Relaxed point defects in Bi2O2Te (I4/mmm)

Each is one defect in a periodic cell, named by the atoms that it adds and removes. Nearby atoms may have rearranged, and its site needn't be the most stable one. Unless it was free, the lattice is the bulk crystal's, which may come from another functional.

Sb in place of one O atom (Bi24O23SbTe12, charge -1), loosely relaxed in r2SCAN:
60
Lattice="7.9773 -7.9773 0 9.9716 1.9943 -6.3951 9.9716 1.9943 6.3951" pbc="T T T"
Bi 15.692 -3.757 -4.795
Bi 12.006 0.035 -4.404
O 15.696 -1.929 -3.473
O 12.227 2.003 -3.428
O 13.962 -4.064 -3.268
O 9.976 -3.991 -3.179
O 8.021 -1.972 -3.201
O 12.013 -2.045 -3.225
O 10.078 -0.073 -3.184
O 17.892 0.084 -3.167
O 15.907 2.038 -3.175
O 13.928 0.012 -3.081
O 15.921 -6.335 -2.987
Sb 17.844 -4.01 -2.996
Bi 14.003 -2.039 -2.058
Bi 9.972 -6.051 -1.973
Bi 13.943 -5.996 -2.028
Bi 10.064 -2.088 -1.997
Bi 5.941 -1.974 -1.958
Bi 21.973 -1.956 -2.025
Bi 13.923 2.057 -2.02
Bi 17.898 2.089 -1.981
Bi 18.234 -1.574 -1.637
Bi 9.736 1.537 -1.612
Te 4.049 -0.041 -0.18
Te 15.932 -4.134 0.02
Te 7.966 -3.961 0.007
Te 23.936 -4.032 -0.009
Te 12.007 -3.923 -0.026
Te 19.919 -3.889 0.012
Te 0.065 0.009 -0.01
Te 15.927 -0.014 0.031
Te 12.02 -0.022 0.087
Te 20.109 0.14 0.144
Te 7.836 -0.117 0.175
Bi 10.152 -6.059 1.753
Bi 14.005 -5.885 1.9
Bi 21.871 -2.066 1.908
Bi 13.909 -1.913 1.906
Bi 13.968 1.988 1.927
Bi 17.957 -5.972 1.995
Bi 17.92 -1.952 2.006
Bi 5.95 -1.925 1.995
Bi 9.963 -1.945 1.972
Bi 17.947 1.963 1.991
O 13.987 -3.966 3.131
O 21.897 -3.988 3.137
O 13.96 0.027 3.132
O 15.942 -5.965 3.213
O 11.981 -5.9 3.204
O 17.945 -3.977 3.167
O 15.983 -1.988 3.194
O 12.016 -1.947 3.171
O 9.942 0.013 3.199
O 11.955 2.017 3.192
O 15.892 1.963 3.152
O 10.042 -3.748 3.29
Bi 15.935 -3.919 4.382
Bi 11.97 0.013 4.445
Te 13.915 -1.902 6.145

Sb in place of one O atom (Bi24O23SbTe12, charge +1), loosely relaxed in r2SCAN:
60
Lattice="7.9773 -7.9773 0 9.9716 1.9943 -6.3951 9.9716 1.9943 6.3951" pbc="T T T"
Bi 15.879 -3.872 -4.607
Bi 12.026 0.067 -4.469
O 15.81 -1.882 -3.363
O 10.01 -0.243 -3.378
O 11.977 1.949 -3.261
O 15.955 -6.282 -3.168
O 11.989 -6.002 -3.193
O 14.011 -4.066 -3.228
O 12.003 -2.084 -3.25
O 13.92 0.025 -3.157
Sb 17.728 -3.993 -2.36
Bi 10.047 -2.177 -2.09
Bi 14.01 -2.01 -2.081
Bi 14.044 -6.052 -2.043
Bi 9.964 -6.035 -1.969
Bi 5.997 -2.044 -2.02
Bi 21.918 -1.919 -1.997
Bi 13.86 2.007 -1.991
Bi 17.955 2.207 -2.002
Bi 9.898 1.241 -1.759
Bi 18.123 -1.262 -1.693
Te 15.952 -4 -0.174
Te 23.939 -4.027 0.003
Te 15.875 0.002 -0.041
Te 20.139 0.044 0.029
Te 7.984 -4.007 0.087
Te 11.929 -3.997 0.084
Te 20.028 -3.983 0.111
Te 7.853 -0.092 0.072
Te 12.057 -0.041 0.087
Te 3.919 0.095 0.066
Bi 10.149 -5.9 1.855
Bi 21.996 -2.102 1.911
Bi 5.935 -1.939 1.943
Bi 9.985 -1.943 1.888
Bi 17.885 1.939 1.896
Bi 13.949 2.041 1.936
Bi 13.907 -5.999 1.981
Bi 18.012 -5.955 1.966
Bi 17.94 -2.039 1.965
Bi 13.901 -1.93 1.969
O 13.966 -3.975 3.145
O 7.964 -1.793 3.085
O 11.956 -5.946 3.204
O 15.944 -5.933 3.17
O 17.941 -3.981 3.171
O 10.037 -3.836 3.169
O 15.973 -2.013 3.18
O 19.938 -2.05 3.158
O 11.99 -1.941 3.198
O 17.944 -0.076 3.165
O 13.95 -0.01 3.175
O 5.916 0.077 3.192
O 9.999 0.058 3.169
O 15.925 1.913 3.184
O 11.968 2.023 3.207
Bi 15.899 -3.94 4.423
Bi 11.967 -0.001 4.432
Te 13.973 -1.965 6.276
Te 9.955 1.987 6.36

Sb in place of one O atom (Bi24O23SbTe12, charge +3), loosely relaxed in r2SCAN:
60
Lattice="7.9773 -7.9773 0 9.9716 1.9943 -6.3951 9.9716 1.9943 6.3951" pbc="T T T"
Te 9.976 1.956 -6.375
Bi 15.631 -3.588 -4.998
Bi 12.018 0.134 -4.435
O 15.738 -1.892 -3.468
O 11.937 -2.011 -3.269
O 13.851 -3.998 -3.243
O 10.02 -0.071 -3.177
O 5.975 -0.004 -3.169
O 13.962 0.062 -3.204
O 15.819 -6.03 -3.14
O 12.041 1.949 -3.138
Sb 17.035 -4.464 -2.634
Bi 13.983 -1.972 -2.126
Bi 9.949 -6.016 -1.977
Bi 13.867 -5.98 -2.009
Bi 9.997 -2.055 -2.045
Bi 6.024 -1.982 -1.975
Bi 21.985 -1.967 -1.982
Bi 14.047 2.018 -1.98
Bi 17.976 2.073 -1.924
Bi 18.171 -1.63 -1.797
Bi 10.507 1.414 -1.489
Te 15.854 -3.971 -0.155
Te 19.883 -4.057 -0.055
Te 19.988 -0.05 -0.143
Te 23.935 -4.036 -0.008
Te 8.023 -0.016 -0.01
Te 16.056 -0.019 -0.042
Te 11.874 -4.063 0.109
Te 7.96 -4.014 0.109
Te 3.934 0.046 0.072
Te 12.215 -0.241 0.244
Bi 10.189 -5.891 1.862
Bi 6.021 -1.906 1.945
Bi 10.009 -1.948 1.925
Bi 13.977 -6.005 1.961
Bi 17.939 -1.959 2.003
Bi 21.917 -2.009 1.971
Bi 13.978 -1.942 2.036
Bi 9.992 1.995 1.987
Bi 13.968 2.008 1.954
Bi 17.957 2.081 2.027
O 17.925 -3.999 3.144
O 12.033 -5.991 3.187
O 15.994 -5.975 3.203
O 10.023 -3.954 3.195
O 14.029 -4.02 3.157
O 21.88 -4.001 3.152
O 12.032 -1.983 3.225
O 19.91 -2.013 3.208
O 7.968 -1.931 3.208
O 10 0.02 3.165
O 14.005 0.009 3.203
O 17.973 -0.003 3.174
O 6.015 0.051 3.188
O 11.97 2.013 3.196
O 16.04 -1.985 3.267
Bi 15.977 -4.024 4.358
Bi 11.941 0.051 4.402
Te 13.766 -1.879 6.322

Sb in place of one O atom (Bi24O23SbTe12, atomic moments summing to 0.7 μB), loosely relaxed in r2SCAN:
60
Lattice="7.9773 -7.9773 0 9.9716 1.9943 -6.3951 9.9716 1.9943 6.3951" pbc="T T T"
Bi 15.765 -3.787 -4.787
Bi 12.03 0.062 -4.425
O 15.731 -1.923 -3.451
O 13.977 -4.074 -3.274
O 10.059 -0.145 -3.265
O 12.114 1.999 -3.329
O 12.01 -2.055 -3.247
O 13.935 0.027 -3.11
O 15.938 -6.363 -3.023
Sb 17.699 -4.016 -2.739
Bi 14.013 -2.051 -2.076
Bi 13.989 -6.004 -2.029
Bi 10.077 -2.132 -2.037
Bi 5.963 -2.002 -1.989
Bi 21.974 -1.929 -2.014
Bi 13.906 2.032 -1.994
Bi 17.934 2.145 -1.994
Bi 9.97 -6.036 -1.95
Bi 18.245 -1.463 -1.653
Bi 9.804 1.375 -1.666
Te 15.957 -4.062 -0.108
Te 7.995 -7.941 0
Te 23.93 -4.024 0.002
Te 11.967 -3.941 0.018
Te 19.945 -3.897 0.032
Te 3.984 0.043 -0.046
Te 15.928 -0.017 -0.031
Te 7.971 -3.966 0.056
Te 7.842 -0.103 0.143
Te 12.057 -0.032 0.09
Te 20.13 0.13 0.084
Bi 10.102 -5.984 1.883
Bi 13.946 -5.946 1.934
Bi 21.914 -2.093 1.9
Bi 9.978 -1.936 1.93
Bi 13.907 -1.918 1.913
Bi 13.955 2.018 1.941
Bi 17.984 -5.948 1.975
Bi 17.925 -1.984 1.985
Bi 5.953 -1.93 1.985
Bi 17.913 1.946 1.955
O 13.976 -3.967 3.128
O 13.952 0.025 3.14
O 11.977 -5.917 3.208
O 15.946 -5.938 3.186
O 17.933 -3.967 3.167
O 21.912 -3.99 3.168
O 10.056 -3.789 3.226
O 15.976 -1.985 3.186
O 19.939 -2.014 3.191
O 7.954 -1.87 3.199
O 12.009 -1.93 3.181
O 9.968 0.046 3.176
O 17.962 -0.011 3.182
O 5.939 0.078 3.204
O 15.886 1.947 3.164
O 11.958 2.037 3.198
Bi 15.922 -3.93 4.382
Bi 11.972 0.013 4.432
Te 13.94 -1.904 6.181

Sb in place of one O atom (Bi24O23SbTe12, charge +2, atomic moments summing to 0.7 μB), loosely relaxed in r2SCAN:
60
Lattice="7.9773 -7.9773 0 9.9716 1.9943 -6.3951 9.9716 1.9943 6.3951" pbc="T T T"
Te 17.928 -5.977 -6.36
Bi 15.616 -3.702 -4.934
Bi 12.019 0.085 -4.44
O 15.719 -1.905 -3.468
O 13.886 -4.013 -3.288
O 11.947 -2.035 -3.264
O 10.02 -0.106 -3.197
O 13.95 0.045 -3.184
O 15.881 -6.087 -3.144
O 12.018 1.928 -3.144
Sb 17.229 -4.258 -2.662
Bi 13.987 -1.989 -2.115
Bi 9.967 -6.025 -1.975
Bi 13.981 -5.983 -2.038
Bi 10.001 -2.1 -2.04
Bi 6.026 -2.008 -1.982
Bi 21.996 -1.956 -1.968
Bi 13.995 1.991 -1.971
Bi 17.975 2.071 -1.947
Bi 18.232 -1.611 -1.725
Bi 10.338 1.384 -1.559
Te 15.907 -3.982 -0.214
Te 19.902 -4.009 -0.039
Te 23.909 -4.027 -0.006
Te 7.962 -0.035 -0.005
Te 16.008 -0.023 -0.035
Te 20.037 0.041 -0.043
Te 7.957 -4.002 0.099
Te 11.881 -4.044 0.135
Te 3.908 0.073 0.098
Te 12.175 -0.161 0.198
Bi 10.179 -5.928 1.892
Bi 21.897 -2.051 1.948
Bi 9.997 -1.973 1.932
Bi 13.959 -6.011 1.975
Bi 17.935 -1.955 1.98
Bi 6.022 -1.937 1.957
Bi 13.946 -1.927 2.008
Bi 10.002 2 1.992
Bi 13.981 2.008 1.968
Bi 17.959 2.085 2.003
O 14.013 -4.005 3.149
O 17.923 -3.99 3.143
O 12.019 -5.984 3.211
O 15.986 -5.966 3.199
O 21.892 -3.993 3.168
O 10.038 -3.913 3.222
O 12.014 -1.968 3.221
O 16.018 -1.988 3.225
O 19.913 -2.022 3.198
O 7.976 -1.926 3.211
O 5.993 0.049 3.199
O 9.984 0.024 3.169
O 13.977 0.008 3.199
O 17.977 -0.02 3.178
O 11.958 2.02 3.202
O 15.93 1.97 3.217
Bi 15.972 -4 4.359
Bi 11.939 0.025 4.421
Te 13.851 -1.858 6.255
